Relaxed crystal structures

ThOsI (P4/nmm), relaxed in r2SCAN+rVV10:
{"group": "P4/nmm", "origin": 2, "cell": {"a": 4.046, "c": 10.688}, "sites": [["Th", "2c", 0.25, 0.25, 0.1803], ["Os", "2a", 0.75, 0.25, 0], ["I", "2c", 0.25, 0.25, 0.642]]}

LaPtBr (P4/nmm), relaxed in r2SCAN+rVV10:
{"group": "P4/nmm", "origin": 2, "cell": {"a": 4.064, "c": 9.112}, "sites": [["La", "2c", 0.25, 0.25, 0.2279], ["Pt", "2a", 0.75, 0.25, 0], ["Br", "2c", 0.25, 0.25, 0.6214]]}

LaIrI (P4/nmm), relaxed in r2SCAN+rVV10:
{"group": "P4/nmm", "origin": 2, "cell": {"a": 4.023, "c": 10.88}, "sites": [["La", "2c", 0.25, 0.25, 0.1876], ["Ir", "2a", 0.75, 0.25, 0], ["I", "2c", 0.25, 0.25, 0.6421]]}
